Relaxed structures from a DFT study of Al(CH3) adsorbed on Ru(10-11)

They can include metastable forms and reference structures, such as a clean host or a free molecule. Learned potentials proposed many of the starting structures, and made any amorphous part.

A slab (AlCH3Ru56), relaxed in rev-vdW-DF2 with the first 28 atoms held:
61
Lattice="9.7555 0 0 -4.8777 9.4871 0 0 0 25" pbc="T T F"
Ru 3.493 0 6
Ru 8.371 1.355 6
Ru 3.493 2.711 6
Ru -1.385 4.066 6
Ru 3.493 5.421 6
Ru -1.385 6.777 6
Ru 3.493 8.132 6
Ru 0.866 0 6.343
Ru 5.743 1.355 6.343
Ru 0.866 2.711 6.343
Ru 5.744 4.066 6.343
Ru 0.866 5.421 6.343
Ru 5.744 6.777 6.343
Ru 0.866 8.132 6.343
Ru 7.241 0 8.058
Ru 2.363 1.355 8.058
Ru 7.241 2.711 8.058
Ru 2.363 4.066 8.058
Ru -2.515 5.421 8.058
Ru 2.363 6.777 8.058
Ru -2.515 8.132 8.058
Ru 4.614 0 8.401
Ru -0.264 1.355 8.401
Ru 4.614 2.711 8.401
Ru -0.264 4.066 8.401
Ru 4.614 5.421 8.401
Ru -0.264 6.777 8.401
Ru 4.614 8.132 8.401
Ru 1.23 0.017 10.135
Ru 6.111 4.064 10.134
Ru 1.218 5.436 10.135
Ru 1.218 8.134 10.135
Ru 6.097 1.36 10.155
Ru 1.219 2.721 10.153
Ru 6.106 6.783 10.159
Ru 3.474 1.368 10.486
Ru 8.353 2.71 10.489
Ru 3.475 4.081 10.492
Ru -1.405 5.428 10.486
Ru 3.478 6.782 10.498
Ru -1.405 8.136 10.485
Ru 3.474 9.482 10.494
Ru 5.003 0.003 12.145
Ru 0.131 1.369 12.144
Ru 5.009 2.711 12.145
Ru 0.127 4.078 12.144
Ru 0.138 6.784 12.147
Ru 5.024 5.416 12.159
Ru 5.026 8.146 12.16
Ru 2.339 0.014 12.425
Ru 7.217 1.36 12.43
Ru 2.34 2.717 12.429
Ru 7.218 4.066 12.426
Ru -2.517 6.782 12.437
Ru 2.32 5.396 12.463
Ru 2.317 8.173 12.462
Al 3.913 6.781 14.052
C 3.964 6.765 16.015
H 3.538 5.828 16.404
H 5.003 6.848 16.37
H 3.388 7.607 16.427

A slab (AlCH3Ru56), relaxed in rev-vdW-DF2 with the first 28 atoms held:
61
Lattice="9.7555 0 0 -4.8777 9.4871 0 0 0 25" pbc="T T F"
Ru 3.493 0 6
Ru 8.371 1.355 6
Ru 3.493 2.711 6
Ru -1.385 4.066 6
Ru 3.493 5.421 6
Ru -1.385 6.777 6
Ru 3.493 8.132 6
Ru 0.866 0 6.343
Ru 5.743 1.355 6.343
Ru 0.866 2.711 6.343
Ru 5.744 4.066 6.343
Ru 0.866 5.421 6.343
Ru 5.744 6.777 6.343
Ru 0.866 8.132 6.343
Ru 7.241 0 8.058
Ru 2.363 1.355 8.058
Ru 7.241 2.711 8.058
Ru 2.363 4.066 8.058
Ru -2.515 5.421 8.058
Ru 2.363 6.777 8.058
Ru -2.515 8.132 8.058
Ru 4.614 0 8.401
Ru -0.264 1.355 8.401
Ru 4.614 2.711 8.401
Ru -0.264 4.066 8.401
Ru 4.614 5.421 8.401
Ru -0.264 6.777 8.401
Ru 4.614 8.132 8.401
Ru 1.224 0.019 10.153
Ru 6.1 1.363 10.159
Ru 1.225 2.718 10.157
Ru 6.102 4.075 10.157
Ru 1.224 5.43 10.156
Ru 6.104 6.774 10.156
Ru 1.227 8.139 10.151
Ru 8.348 0.021 10.469
Ru 3.482 1.36 10.482
Ru 8.352 2.716 10.495
Ru 3.476 4.071 10.495
Ru -1.394 5.422 10.472
Ru 3.476 6.763 10.473
Ru -1.407 8.137 10.49
Ru 5.005 0.007 12.147
Ru 0.133 4.075 12.149
Ru 0.131 6.776 12.144
Ru 4.946 8.146 12.11
Ru 0.135 1.363 12.156
Ru 5.012 2.716 12.151
Ru 5.013 5.433 12.164
Ru 7.228 1.353 12.437
Ru 2.345 2.719 12.432
Ru 7.222 4.067 12.43
Ru 2.35 5.432 12.436
Ru 2.327 8.137 12.433
Ru 2.354 0.025 12.457
Ru -2.506 6.76 12.456
Al -3.755 8.047 14.323
C -3.929 8.065 16.272
H 5.228 7.206 16.609
H -4.429 8.988 16.604
H -2.942 8.012 16.756
